Relaxed surfaces of Y15Ge32 (P321)

Miller indices refer to the conventional cell with roughly a = 6.9 Å, c = 25.2 Å. A slab's termination, or an adsorbate's site, needn't be the most stable one. Unless it was free, the lattice is the bulk crystal's, which may come from another functional.

A (0001) slab (32 Ge and 15 Y atoms), relaxed in r2SCAN:
47
Lattice="6.8745 0 0 -3.4373 5.9535 0 0 0 37.8794" pbc="T T F"
Ge 1.128 2.01 7.722
Ge -2.26 3.972 7.722
Ge 1.132 5.925 7.722
Ge 0 0 8.705
Ge 3.437 1.984 8.695
Ge 0 3.969 8.833
Y 2.272 0.059 10.563
Y 5.688 1.938 10.563
Y 2.352 3.957 10.563
Ge 0.916 2.363 12.622
Ge -1.848 3.979 12.622
Ge 0.933 5.565 12.622
Ge 0 0 12.712
Ge 3.437 1.984 12.794
Y -1.126 1.981 14.751
Y 2.285 3.987 14.751
Y -1.158 5.938 14.751
Ge 4.366 0.417 16.848
Ge 1.616 1.964 16.848
Ge 4.33 3.572 16.848
Ge 0 3.969 16.845
Ge 0 0 16.856
Y 2.286 0 18.94
Y -1.143 1.979 18.94
Y 2.294 3.974 18.94
Ge 0 0 21.023
Ge 3.437 1.984 21.034
Ge 0.893 2.381 21.031
Ge -1.821 3.989 21.031
Ge 0.928 5.536 21.031
Y 2.279 0.015 23.128
Y 5.722 1.966 23.128
Y 2.311 3.972 23.128
Ge 0 3.969 25.086
Ge 0 0 25.168
Ge 4.37 0.389 25.257
Ge 1.589 1.975 25.257
Ge 4.353 3.59 25.257
Y -1.085 1.997 27.316
Y 2.251 4.016 27.316
Y -1.166 5.895 27.316
Ge 3.437 1.984 29.046
Ge 0 0 29.174
Ge 0 3.969 29.185
Ge 4.569 0.028 30.158
Ge 1.177 1.982 30.158
Ge 4.565 3.943 30.158

A (10-10) slab (64 Ge and 30 Y atoms), relaxed in r2SCAN with the first 30 atoms held:
94
Lattice="6.8745 0 0 0 25.1792 0 0 0 26.0374" pbc="T T F"
Y 2.219 8.287 11.911
Y 2.294 0 12.022
Ge 5.045 2.095 12.004
Y 2.318 4.183 12.026
Ge 0 6.158 12.026
Ge 0 10.338 12.026
Ge 4.614 13.89 12.031
Ge 0 14.966 12.026
Y 2.428 16.892 12.032
Ge 5.055 18.864 12.023
Y 2.279 20.996 12.003
Ge 0 23.091 12.026
Ge 4.571 11.29 12.055
Ge 4.344 6.315 12.434
Ge 4.333 23.084 12.416
Ge 0.895 2.095 13.621
Ge 0.907 18.864 13.603
Y 5.731 0 14.015
Ge 3.437 2.088 14.011
Y 5.716 4.183 14.035
Ge 1.618 6.315 14.014
Y 5.865 8.287 14.006
Ge 3.437 10.213 14.011
Ge 1.176 11.29 14.007
Ge 1.134 13.89 13.982
Ge 3.437 14.842 14.011
Ge 3.437 19.021 14.011
Y 5.756 20.996 14.012
Ge 1.608 23.084 14.033
Y 5.656 16.892 14.126
Ge 4.53 15.073 7.729
Ge 4.55 2.099 7.8
Ge 4.648 10.139 7.788
Ge 0.052 15.016 7.816
Ge 4.571 18.757 7.773
Ge 0.182 2.072 7.868
Ge 4.521 6.243 7.883
Ge 0.159 19.058 7.871
Ge 4.469 23.084 7.86
Ge 0.127 10.056 7.964
Y 2.39 0.051 8.206
Y 2.369 4.114 8.221
Y 2.444 8.375 8.153
Y 2.258 16.827 8.186
Y 2.404 20.931 8.197
Ge 0.959 6.303 9.635
Ge 0.992 23.081 9.647
Y 5.732 4.202 9.89
Ge 1.084 11.249 9.943
Ge 1.037 14.016 9.911
Y 5.725 21.038 9.95
Y 5.724 25.132 9.908
Ge 3.465 10.407 10.04
Ge 3.442 14.819 10.035
Y 5.736 16.83 9.973
Ge 3.496 18.951 10.049
Ge 3.485 2.073 10.073
Ge 3.429 6.212 10.064
Y 5.64 8.271 10.143
Ge 3.453 23.098 10.073
Ge 0.95 2.089 10.319
Ge 0.953 18.875 10.318
Ge 4.391 6.305 15.719
Ge 4.387 23.09 15.719
Y 2.203 16.908 15.894
Ge 0.015 2.081 15.964
Ge 0.058 6.228 15.988
Ge 0.004 10.36 16.003
Ge 0.027 14.772 15.998
Ge 6.866 18.968 15.973
Ge 0.048 23.106 15.965
Y 2.287 0.047 16.13
Y 2.288 4.141 16.088
Y 2.299 8.349 16.065
Ge 4.475 11.163 16.127
Ge 4.521 13.931 16.095
Y 2.294 20.977 16.147
Ge 4.429 2.098 16.39
Ge 4.396 18.876 16.402
Y 5.842 4.248 17.841
Y 5.806 21.065 17.817
Y 5.827 25.128 17.832
Y 5.695 8.352 17.851
Y 5.881 16.804 17.884
Ge 3.564 15.123 18.074
Ge 1.032 2.095 18.177
Ge 3.596 6.121 18.167
Ge 3.49 10.163 18.221
Ge 1.211 15.04 18.249
Ge 1.084 18.936 18.154
Ge 1.113 23.08 18.237
Ge 3.619 23.108 18.17
Ge 1.133 6.422 18.264
Ge 1.092 10.106 18.308

A (11-20) slab (96 Ge and 45 Y atoms), relaxed in r2SCAN with the first 61 atoms held:
141
Lattice="11.907 0 0 0 25.1792 0 0 0 25.8926" pbc="T T F"
Ge 2.374 2.095 11.087
Ge 5.542 2.095 11.125
Ge 6.364 6.315 11.104
Ge 9.515 6.315 11.099
Ge 2.392 18.864 11.099
Ge 5.543 18.864 11.104
Ge 6.365 23.084 11.125
Ge 9.533 23.084 11.087
Ge 5.978 11.29 11.319
Ge 9.894 11.29 11.326
Ge 2.013 13.89 11.326
Ge 5.929 13.89 11.319
Ge 1.989 11.29 11.368
Ge 9.918 13.89 11.368
Ge 9.944 2.095 11.8
Ge 1.981 6.315 11.81
Ge 9.926 18.864 11.81
Ge 1.962 23.084 11.8
Y 4.084 8.287 12.411
Y 11.786 8.287 12.42
Y 0.121 16.892 12.42
Y 7.823 16.892 12.411
Y 0 0 12.478
Y 3.974 0 12.486
Y 7.933 0 12.486
Y 0.023 4.183 12.469
Y 3.97 4.183 12.51
Y 7.914 4.183 12.47
Y 3.993 20.996 12.47
Y 7.937 20.996 12.51
Y 11.884 20.996 12.469
Y 7.943 8.287 12.619
Y 3.964 16.892 12.619
Ge 1.984 2.088 13.629
Ge 5.953 2.065 13.629
Ge 5.953 6.219 13.629
Ge 9.922 6.158 13.629
Ge 1.984 10.213 13.629
Ge 5.953 10.349 13.629
Ge 9.922 10.338 13.629
Ge 1.984 14.842 13.629
Ge 5.953 14.831 13.629
Ge 9.922 14.966 13.629
Ge 1.984 19.021 13.629
Ge 5.953 18.96 13.629
Ge 5.953 23.114 13.629
Ge 9.922 23.091 13.629
Ge 8.327 2.095 14.525
Ge 0.411 6.315 14.541
Ge 3.562 6.315 14.536
Ge 8.345 18.864 14.536
Ge 11.496 18.864 14.541
Ge 3.58 23.084 14.525
Ge 11.495 2.095 14.563
Ge 0.411 23.084 14.563
Ge 0.024 11.29 14.756
Ge 3.94 11.29 14.763
Ge 7.942 11.29 14.805
Ge 3.965 13.89 14.805
Ge 7.967 13.89 14.763
Ge 11.883 13.89 14.756
Ge 0.134 2.114 7.731
Ge 11.773 23.065 7.731
Ge 7.878 2.076 7.75
Ge 4.026 6.438 7.782
Ge 11.828 6.462 7.779
Ge 0.079 18.717 7.779
Ge 7.881 18.741 7.782
Ge 4.029 23.103 7.75
Ge 3.888 2.078 8.839
Ge 7.977 6.31 8.822
Ge 3.93 18.869 8.822
Ge 8.019 23.101 8.839
Y 9.974 0.127 8.904
Y 9.972 4.112 8.905
Y 5.939 4.19 8.931
Y 1.942 4.291 8.907
Y 9.965 20.889 8.907
Y 5.968 20.989 8.931
Y 1.935 21.067 8.905
Y 1.933 25.052 8.904
Y 5.953 0 8.951
Y 5.868 8.416 9.14
Y 10.004 8.46 9.147
Y 1.903 16.719 9.147
Y 6.039 16.763 9.14
Y 1.997 8.271 9.191
Y 9.91 16.908 9.191
Ge 0.034 10.338 10.128
Ge 3.943 10.338 10.122
Ge 7.964 14.841 10.122
Ge 11.873 14.841 10.128
Ge 0.035 2.078 10.161
Ge 7.936 2.143 10.185
Ge 3.976 6.116 10.201
Ge 11.884 6.153 10.191
Ge 7.932 10.252 10.168
Ge 3.975 14.928 10.168
Ge 0.023 19.026 10.191
Ge 7.931 19.063 10.201
Ge 3.971 23.036 10.185
Ge 11.872 23.101 10.161
Ge 3.962 2.081 15.174
Ge 7.942 6.328 15.205
Ge 3.965 18.851 15.205
Ge 7.945 23.098 15.174
Y 5.953 0 15.893
Y 5.997 4.148 15.874
Y 5.751 8.316 15.913
Y 10.081 8.345 15.921
Y 1.826 16.834 15.921
Y 6.156 16.864 15.913
Y 5.91 21.031 15.874
Y 9.952 0.028 16.017
Y 9.934 4.131 16.039
Y 1.929 4.213 16.023
Y 1.973 21.048 16.039
Y 9.978 20.967 16.023
Y 1.955 25.151 16.017
Y 2.001 8.2 16.18
Y 9.906 16.98 16.18
Ge 0.084 2.065 17.006
Ge 7.817 2.069 16.998
Ge 4.105 6.118 16.998
Ge 11.785 6.207 17.003
Ge 0.122 18.972 17.003
Ge 7.802 19.061 16.998
Ge 4.09 23.11 16.998
Ge 11.823 23.114 17.006
Ge 7.936 10.183 17.105
Ge 0.081 10.34 17.099
Ge 3.876 10.359 17.098
Ge 8.031 14.82 17.098
Ge 11.826 14.84 17.099
Ge 3.971 14.996 17.105
Ge 9.928 11.552 17.537
Ge 1.979 13.627 17.537
Ge 5.945 11.419 17.82
Ge 5.962 13.76 17.82
Ge 1.98 11.331 18.45
Ge 9.927 13.848 18.45

A (11-22) slab (128 Ge and 60 Y atoms), relaxed in r2SCAN with the first 129 atoms held:
188
Lattice="11.907 0 0 0 26.1008 0 0 0 33.4602" pbc="T T F"
Y 9.917 14.751 11.913
Ge 0.411 21.118 12.103
Ge 3.58 21.128 12.066
Ge 0 12.496 12.344
Ge 7.938 12.507 12.347
Ge 1.984 25.399 12.304
Ge 5.953 25.377 12.298
Ge 3.969 12.627 12.38
Y 4.084 5.6 12.762
Y 11.786 5.597 12.771
Y 5.931 18.75 12.85
Ge 7.916 20.94 12.754
Y 1.984 18.739 12.889
Y 9.946 18.749 12.851
Y 7.943 5.545 12.963
Ge 2.013 11.29 13.191
Ge 5.929 11.292 13.184
Ge 9.918 11.279 13.231
Ge 8.327 25.17 13.17
Ge 11.495 25.16 13.207
Ge 9.922 3.225 13.376
Ge 5.953 3.283 13.392
Ge 0 16.48 13.432
Ge 7.938 16.539 13.448
Ge 3.991 24.982 13.857
Y 1.98 22.781 13.967
Y 5.953 22.783 13.96
Y 9.927 22.781 13.967
Ge 0.411 3.136 14.298
Ge 3.562 3.137 14.292
Ge 2.392 16.149 14.282
Ge 5.543 16.147 14.287
Ge 1.984 7.137 14.444
Ge 5.953 7.267 14.48
Ge 9.922 7.257 14.477
Ge 0 20.487 14.526
Ge 3.969 20.465 14.52
Ge 7.935 2.95 14.978
Y 0.121 13.898 15.037
Y 7.823 13.9 15.028
Ge 9.926 15.961 14.968
Y 1.961 0.719 15.054
Y 5.976 0.72 15.053
Y 9.923 0.709 15.092
Y 3.964 13.845 15.229
Ge 6.365 20.213 15.419
Ge 9.533 20.223 15.382
Ge 0 24.472 15.614
Ge 7.938 24.494 15.62
Ge 1.984 11.602 15.663
Ge 5.953 11.591 15.66
Ge 9.922 11.721 15.696
Ge 0.024 7.878 15.815
Ge 3.94 7.876 15.822
Ge 7.942 7.865 15.863
Y 5.833 4.692 16.086
Y 10.038 4.694 16.077
Ge 1.962 20.035 16.07
Y 3.993 17.844 16.166
Y 7.937 17.833 16.205
Y 11.884 17.844 16.165
Y 1.99 4.639 16.279
Ge 3.965 10.373 16.547
Ge 7.967 10.385 16.506
Ge 11.883 10.386 16.5
Ge 2.374 24.265 16.486
Ge 5.542 24.255 16.522
Ge 3.969 2.32 16.692
Ge 0 2.378 16.708
Ge 5.953 15.575 16.748
Ge 1.984 15.633 16.764
Ge 9.944 24.077 17.173
Y 0 21.877 17.276
Y 3.974 21.875 17.283
Y 7.933 21.875 17.283
Ge 6.364 2.23 17.613
Ge 9.515 2.232 17.608
Ge 8.345 15.243 17.598
Ge 11.496 15.242 17.603
Ge 7.938 6.232 17.76
Ge 0 6.362 17.796
Ge 3.969 6.351 17.793
Ge 5.953 19.582 17.842
Ge 9.922 19.56 17.836
Ge 1.981 2.045 18.294
Y 1.869 12.995 18.344
Ge 3.972 15.056 18.284
Y 6.074 12.993 18.353
Y 0.023 25.915 18.369
Y 3.97 25.904 18.408
Y 7.914 25.915 18.37
Y 9.917 12.94 18.545
Ge 0.411 19.307 18.735
Ge 3.58 19.317 18.698
Ge 1.984 23.589 18.936
Ge 5.953 23.567 18.93
Ge 0 10.686 18.976
Ge 7.938 10.696 18.979
Ge 3.969 10.816 19.012
Ge 5.978 6.973 19.131
Ge 9.894 6.971 19.138
Ge 1.989 6.96 19.178
Y 4.084 3.789 19.393
Y 11.786 3.787 19.402
Ge 7.916 19.13 19.386
Y 1.984 16.928 19.521
Y 5.931 16.939 19.481
Y 9.946 16.939 19.482
Y 7.943 3.734 19.595
Ge 2.013 9.479 19.822
Ge 5.929 9.481 19.815
Ge 11.495 23.349 19.838
Ge 8.327 23.359 19.802
Ge 9.918 9.468 19.863
Ge 9.922 1.414 20.008
Ge 5.953 1.473 20.024
Ge 0 14.67 20.064
Ge 7.938 14.728 20.08
Ge 3.991 23.172 20.489
Y 1.98 20.97 20.599
Y 5.953 20.972 20.592
Y 9.927 20.97 20.599
Ge 0.411 1.325 20.929
Ge 3.562 1.326 20.924
Ge 1.984 5.326 21.076
Ge 9.922 5.446 21.109
Ge 5.953 5.457 21.112
Ge 0 18.677 21.158
Ge 3.969 18.654 21.152
Ge 1.988 18.015 7.745
Ge 5.969 17.996 7.744
Y 0.082 15.795 8.426
Y 7.867 15.77 8.433
Y 3.969 15.855 8.535
Ge 9.895 17.816 8.635
Ge 5.866 22.046 8.836
Ge 2.003 13.72 8.876
Ge 5.933 13.714 8.879
Ge 9.939 13.786 8.919
Ge 9.944 22.05 8.855
Y 0.004 19.731 9.442
Y 4.018 19.664 9.432
Y 7.887 19.797 9.461
Ge 0.002 12.63 9.837
Ge 7.959 12.68 9.847
Ge 2.04 21.781 9.842
Ge 3.969 12.642 9.872
Ge 1.963 26.043 9.957
Ge 6.034 26.059 9.958
Ge 1.974 17.484 10.13
Ge 5.987 17.462 10.129
Y 7.879 23.636 10.527
Y 11.903 23.726 10.565
Y 4.014 23.814 10.571
Ge 8.382 17.133 10.938
Ge 9.853 25.77 10.934
Ge 11.498 17.094 10.965
Ge 5.99 4.075 11.078
Ge 9.869 4.076 11.08
Ge 5.921 21.395 11.184
Ge 9.928 21.378 11.195
Y 4.029 1.593 11.638
Ge 3.972 16.889 11.609
Y 11.886 1.645 11.653
Y 7.892 1.711 11.679
Y 1.92 14.711 11.728
Y 6.023 14.715 11.741
Ge 2.008 3.714 11.978
Ge 7.933 1.049 21.534
Y 6.022 24.955 21.649
Y 1.969 25.025 21.791
Y 9.967 24.958 21.795
Ge 0.093 22.715 22.194
Ge 7.875 22.675 22.187
Ge 3.944 5.905 22.433
Y 9.955 2.868 22.582
Ge 7.893 5.957 22.602
Y 5.867 2.891 22.692
Y 2.144 2.904 22.774
Ge 0.046 5.514 22.853
Ge 4.139 0.521 23.235
Ge 11.9 0.714 23.37
Ge 8.004 3.848 24.378
Ge 4.059 4.39 24.428
Ge 0.039 3.29 24.625
Ge 10.145 5.029 24.997
Ge 6.325 5.545 25
Ge 1.754 5.133 25.147

A (21-30) slab (160 Ge and 75 Y atoms), relaxed in r2SCAN with the first 97 atoms held:
235
Lattice="18.1882 0 0 0 25.1792 0 0 0 28.2526" pbc="T T F"
Y 15.126 16.892 11.705
Ge 2.966 2.095 12.031
Ge 2.945 18.864 12.037
Ge 7.359 2.095 12.15
Y 0.767 16.892 12.229
Ge 7.374 18.864 12.165
Y 0.861 0 12.324
Ge 12.992 2.088 12.323
Y 0.845 4.183 12.305
Ge 12.992 10.213 12.323
Ge 6.959 13.89 12.316
Ge 12.992 14.842 12.323
Ge 12.992 19.021 12.323
Y 0.86 20.996 12.349
Ge 6.927 11.29 12.353
Y 0.846 8.287 12.457
Ge 10.462 2.095 12.787
Ge 6.837 6.315 12.786
Ge 10.467 18.864 12.766
Ge 6.82 23.084 12.773
Ge 11.274 6.315 12.921
Ge 11.27 23.084 12.942
Y 4.657 8.287 12.988
Ge 10.806 13.89 13.049
Y 4.894 16.892 13.033
Y 4.765 0 13.068
Ge 16.889 2.065 13.073
Y 4.789 4.183 13.063
Ge 16.889 6.219 13.073
Ge 16.889 10.349 13.073
Ge 10.854 11.29 13.059
Ge 16.889 14.831 13.073
Ge 16.889 18.96 13.073
Y 4.744 20.996 13.055
Ge 16.889 23.114 13.073
Ge 14.369 6.315 13.511
Ge 14.389 23.084 13.503
Y 8.665 0 13.826
Y 8.657 4.183 13.849
Ge 2.598 6.158 13.823
Y 8.788 8.287 13.773
Ge 2.598 10.338 13.823
Ge 14.698 11.29 13.806
Ge 2.598 14.966 13.823
Y 8.687 20.996 13.815
Ge 2.598 23.091 13.823
Ge 14.714 13.89 13.852
Y 8.63 16.892 13.955
Ge 14.658 2.095 14.281
Ge 14.638 18.864 14.287
Ge 0.863 2.095 14.401
Ge 0.878 18.864 14.415
Y 12.459 16.892 14.48
Y 12.554 0 14.574
Ge 6.496 2.088 14.573
Y 12.538 4.183 14.556
Ge 6.496 10.213 14.573
Ge 0.431 11.29 14.604
Ge 0.463 13.89 14.567
Ge 6.496 14.842 14.573
Ge 6.496 19.021 14.573
Y 12.553 20.996 14.599
Y 12.538 8.287 14.707
Ge 3.967 2.095 15.037
Ge 0.341 6.315 15.036
Ge 3.971 18.864 15.016
Ge 0.324 23.084 15.023
Ge 4.778 6.315 15.171
Y 16.35 8.287 15.238
Ge 4.775 23.084 15.192
Y 16.457 0 15.318
Ge 10.393 2.065 15.323
Y 16.481 4.183 15.313
Ge 10.393 6.219 15.323
Ge 10.393 10.349 15.323
Ge 4.358 11.29 15.309
Ge 4.31 13.89 15.3
Ge 10.393 14.831 15.323
Y 16.586 16.892 15.283
Ge 10.393 18.96 15.323
Y 16.436 20.996 15.305
Ge 10.393 23.114 15.323
Ge 7.873 6.315 15.761
Ge 7.893 23.084 15.754
Y 2.292 8.287 16.023
Y 2.169 0 16.076
Y 2.161 4.183 16.099
Ge 14.291 6.158 16.073
Ge 14.291 10.338 16.073
Ge 8.202 11.29 16.056
Ge 8.218 13.89 16.102
Ge 14.291 14.966 16.073
Y 2.191 20.996 16.065
Ge 14.291 23.091 16.073
Y 2.134 16.892 16.206
Ge 8.162 2.095 16.531
Ge 8.142 18.864 16.537
Ge 1.628 2.103 7.631
Ge 1.721 18.845 7.684
Ge 5.771 2.121 8.435
Ge 5.607 6.421 8.435
Ge 5.569 23.098 8.375
Ge 5.745 18.764 8.481
Y 17.868 0.048 8.647
Y 17.869 4.177 8.619
Y 17.891 20.966 8.646
Ge 1.568 6.325 8.682
Y 17.742 8.449 8.692
Y 18.069 16.795 8.661
Ge 1.602 23.119 8.79
Ge 15.658 6.249 9.116
Ge 15.572 10.254 9.065
Ge 15.713 15.269 9.147
Ge 15.668 23.056 9.079
Y 3.549 0.121 9.169
Y 3.542 4.128 9.166
Ge 9.535 6.368 9.204
Y 3.568 20.937 9.177
Ge 9.609 23.124 9.197
Y 3.542 8.404 9.415
Y 3.492 16.959 9.456
Ge 13.391 15.3 9.723
Ge 13.318 10.078 9.838
Ge 13.387 18.668 9.941
Y 7.353 21.098 9.945
Y 7.365 25.084 9.948
Ge 13.458 2.091 9.952
Y 7.356 4.255 9.957
Ge 1.401 14.888 9.999
Ge 1.387 2.126 10.074
Ge 1.304 10.219 10.055
Y 7.276 16.761 10.141
Ge 1.362 19.064 10.104
Y 7.362 8.247 10.206
Ge 9.313 18.929 10.22
Ge 9.357 2.079 10.275
Ge 17.098 2.105 10.534
Ge 13.484 6.322 10.53
Ge 17.05 18.84 10.5
Ge 13.499 23.063 10.492
Ge 17.7 6.311 10.648
Y 11.326 4.234 10.739
Y 11.168 8.346 10.737
Ge 5.28 10.294 10.745
Ge 17.26 11.179 10.719
Ge 17.296 14.054 10.702
Ge 5.225 14.874 10.728
Y 11.311 21.03 10.711
Ge 17.649 23.079 10.668
Y 11.346 25.124 10.745
Ge 5.243 2.081 10.8
Ge 5.193 6.146 10.814
Ge 5.237 19.081 10.837
Ge 5.215 23.133 10.776
Y 11.204 16.754 10.901
Ge 2.705 6.279 11.267
Ge 2.786 23.08 11.264
Y 15.206 -0.002 11.43
Y 15.215 20.959 11.434
Y 15.198 4.175 11.476
Y 15.336 8.343 11.481
Ge 9.096 10.314 11.498
Ge 3.062 11.202 11.494
Ge 3.079 13.962 11.549
Ge 9.086 14.914 11.548
Ge 9.101 6.106 11.596
Ge 9.099 23.053 11.581
Ge 12.586 2.108 16.67
Ge 12.59 18.859 16.674
Ge 0.012 2.109 16.767
Ge 0.011 10.288 16.766
Ge 12.131 11.337 16.788
Ge 0.051 14.784 16.827
Y 5.929 16.761 16.805
Ge 0.003 19.017 16.771
Y 6.016 4.222 16.898
Ge 12.15 13.937 16.871
Y 6.03 21.05 16.92
Y 6.027 25.14 16.9
Y 6.017 8.276 17.071
Ge 12.043 6.323 17.246
Ge 12.058 23.097 17.229
Ge 15.72 2.089 17.32
Ge 15.691 18.833 17.311
Ge 16.42 6.328 17.408
Ge 16.465 23.093 17.393
Y 10.01 4.168 17.545
Y 9.92 21.05 17.517
Ge 4.011 2.067 17.607
Ge 3.889 6.199 17.642
Y 9.782 8.316 17.552
Ge 3.851 10.368 17.586
Ge 16.026 11.281 17.643
Ge 3.765 14.806 17.608
Y 10.12 16.84 17.618
Ge 4.027 18.967 17.61
Ge 3.865 23.106 17.639
Y 9.967 25.165 17.551
Ge 15.993 14.048 17.664
Ge 1.355 6.288 17.946
Ge 1.334 23.096 17.982
Ge 7.91 6.144 18.279
Y 13.98 8.358 18.291
Ge 7.89 23.109 18.276
Y 13.892 0.016 18.435
Y 13.895 4.182 18.428
Ge 7.748 10.352 18.363
Ge 5.75 13.618 18.37
Ge 7.819 14.956 18.373
Y 13.889 20.956 18.447
Ge 1.631 11.094 18.547
Y 13.762 16.829 18.501
Ge 1.742 2.077 18.578
Ge 1.612 13.854 18.599
Ge 1.735 18.83 18.59
Y 17.637 16.816 18.934
Y 17.664 0.068 18.991
Ge 11.604 2.074 18.978
Y 17.681 4.158 18.984
Y 17.754 8.495 18.979
Ge 11.561 19.053 18.962
Y 17.665 20.928 18.995
Ge 11.712 10.257 19.082
Ge 9.689 11.651 19.092
Ge 5.565 11.308 19.207
Ge 11.686 14.825 19.156
Ge 13.738 11.587 19.749
Ge 15.68 2.126 19.805
Ge 15.669 6.307 19.779
Ge 15.669 18.892 19.801
Ge 15.646 23.097 19.75
Ge 15.722 10.227 19.957
Ge 9.49 13.927 19.995
Ge 15.707 14.997 19.957
Ge 13.549 13.92 20.619

A (11-21) slab (128 Ge and 60 Y atoms), relaxed in r2SCAN with the first 108 atoms held:
188
Lattice="11.907 0 0 5.9535 25.4128 0 0 0 31.5707" pbc="T T F"
Y 6.074 15.97 12.098
Y 13.776 15.972 12.089
Ge 2.374 1.025 12.182
Ge 5.542 1.02 12.22
Y 9.917 15.943 12.296
Ge 7.916 22.19 12.321
Ge 7.938 9.19 12.393
Ge 3.969 9.313 12.409
Ge 11.907 9.324 12.411
Y 5.931 20.03 12.702
Y 9.946 20.03 12.703
Y 13.891 20.025 12.742
Ge 6.364 5.204 12.769
Ge 9.515 5.204 12.764
Ge 9.944 0.928 12.888
Ge 7.938 13.775 13.019
Ge 11.907 13.765 13.017
Ge 3.969 13.898 13.035
Y 5.953 24.174 13.276
Y 9.927 24.173 13.284
Y 13.887 24.173 13.284
Ge 1.981 5.108 13.468
Ge 7.938 17.916 13.584
Ge 11.907 17.856 13.576
Ge 5.978 10.104 13.655
Ge 9.894 10.103 13.662
Ge 13.896 10.097 13.704
Y 7.914 2.907 13.835
Y 11.93 2.907 13.834
Y 3.97 2.901 13.874
Ge 5.929 12.68 14.006
Ge 13.92 12.679 14.013
Ge 9.918 12.673 14.055
Ge 15.876 21.949 14.134
Ge 11.907 21.972 14.138
Y 4.084 6.981 14.331
Y 11.786 6.98 14.34
Y 7.943 6.953 14.537
Ge 5.543 17.638 14.467
Ge 14.299 17.638 14.461
Ge 1.984 0.674 14.699
Ge 5.953 0.652 14.696
Ge 9.533 21.821 15.021
Ge 6.365 21.816 15.059
Ge 9.922 4.707 15.25
Ge 9.926 17.542 15.166
Ge 5.953 4.767 15.258
Y 7.823 15.507 15.494
Y 12.028 15.505 15.504
Ge 8.327 0.56 15.587
Ge 11.495 0.555 15.625
Y 3.964 15.478 15.701
Ge 13.869 21.725 15.727
Ge 13.891 8.725 15.798
Ge 9.922 8.848 15.815
Ge 5.953 8.859 15.817
Y 7.937 19.56 16.148
Y 11.884 19.565 16.108
Y 15.9 19.565 16.109
Ge 3.562 4.739 16.17
Ge 12.318 4.739 16.175
Ge 3.991 0.463 16.294
Ge 5.953 13.3 16.423
Ge 13.891 13.31 16.424
Ge 9.922 13.434 16.441
Y 7.933 23.708 16.69
Y 11.907 23.709 16.682
Y 15.881 23.708 16.69
Ge 7.935 4.643 16.874
Ge 5.953 17.391 16.981
Ge 13.891 17.451 16.99
Ge 3.94 9.638 17.067
Ge 7.942 9.632 17.109
Ge 11.931 9.639 17.06
Y 1.961 2.442 17.24
Y 5.976 2.442 17.239
Y 9.923 2.436 17.28
Ge 7.967 12.214 17.419
Ge 11.883 12.215 17.412
Ge 3.965 12.208 17.461
Ge 5.953 21.507 17.543
Ge 9.922 21.484 17.54
Y 5.833 6.515 17.745
Y 10.038 6.516 17.736
Y 1.99 6.488 17.943
Ge 8.345 17.174 17.867
Ge 11.496 17.173 17.872
Ge 7.938 0.209 18.105
Ge 11.907 0.187 18.102
Ge 15.486 21.356 18.426
Ge 12.318 21.351 18.464
Ge 15.879 17.077 18.572
Ge 3.969 4.242 18.656
Ge 11.907 4.302 18.664
Y 6.074 15.041 18.909
Y 13.776 15.042 18.9
Ge 2.374 0.095 18.993
Ge 5.542 0.09 19.031
Y 9.917 15.014 19.107
Ge 7.916 21.26 19.133
Ge 7.938 8.26 19.204
Ge 3.969 8.383 19.221
Ge 11.907 8.394 19.222
Y 5.931 19.1 19.513
Y 9.946 19.1 19.514
Ge 6.364 4.274 19.581
Ge 9.515 4.275 19.575
Y 13.891 19.095 19.554
Ge 5.971 18.621 7.732
Ge 13.891 18.644 7.732
Ge 5.864 22.798 8.284
Ge 9.937 22.813 8.288
Ge 9.891 18.572 8.623
Y 7.876 16.502 8.71
Y 11.979 16.529 8.698
Y 3.968 16.611 8.81
Ge 7.913 1.489 8.867
Ge 11.99 1.526 8.858
Y 15.922 20.508 9.178
Y 7.878 20.637 9.183
Y 11.905 20.572 9.174
Ge 13.94 22.672 9.328
Ge 5.941 14.536 9.441
Ge 13.9 14.545 9.441
Ge 3.948 5.801 9.489
Ge 11.901 5.808 9.495
Ge 9.941 14.607 9.489
Y 7.875 24.608 9.744
Y 11.894 24.699 9.772
Y 15.922 24.791 9.774
Ge 3.903 1.368 9.887
Ge 5.994 18.421 10.168
Ge 13.871 18.448 10.169
Y 5.945 3.42 10.335
Y 9.97 3.367 10.312
Y 1.942 3.491 10.347
Ge 7.968 5.548 10.432
Ge 7.958 13.544 10.503
Ge 11.911 13.493 10.502
Ge 3.968 13.614 10.55
Ge 9.892 22.446 10.693
Ge 5.919 22.463 10.699
Ge 8.409 18.195 11
Ge 11.467 18.159 11.033
Y 5.858 7.552 11.088
Y 10.008 7.582 11.108
Y 1.992 7.463 11.186
Ge 7.934 1.213 11.287
Ge 11.934 1.169 11.265
Ge 12.239 22.298 11.632
Ge 15.475 22.316 11.573
Ge 15.88 18.038 11.714
Ge 3.978 5.169 11.846
Ge 11.886 5.196 11.85
Ge 15.88 25.395 19.706
Ge 7.934 12.879 19.839
Ge 11.919 12.869 19.838
Ge 3.961 12.995 19.854
Y 5.95 23.241 20.074
Y 9.94 23.239 20.162
Y 13.869 23.215 20.16
Ge 1.979 4.145 20.268
Ge 9.883 9.369 20.344
Ge 7.847 17.006 20.318
Ge 11.982 16.962 20.318
Ge 5.993 9.37 20.352
Ge 13.893 9.39 20.393
Y 11.939 1.947 20.617
Y 3.984 1.939 20.73
Y 7.896 1.977 20.741
Ge 11.839 21.033 20.886
Ge 15.977 21.023 20.876
Ge 5.93 11.899 20.984
Ge 9.925 11.881 21
Ge 13.911 11.936 21.063
Y 4.092 6.074 21.175
Y 11.741 6.063 21.203
Ge 7.839 25.142 21.44
Y 7.956 5.952 21.486
Ge 11.968 25.136 21.452
Ge 10.031 3.74 21.991
Ge 5.874 3.822 22.01
Ge 1.973 7.714 22.462
Ge 5.963 7.873 22.509
Ge 9.897 7.905 22.501
Ge 3.904 9.203 22.965
Ge 11.963 9.216 22.979
Ge 7.916 9.312 23.03
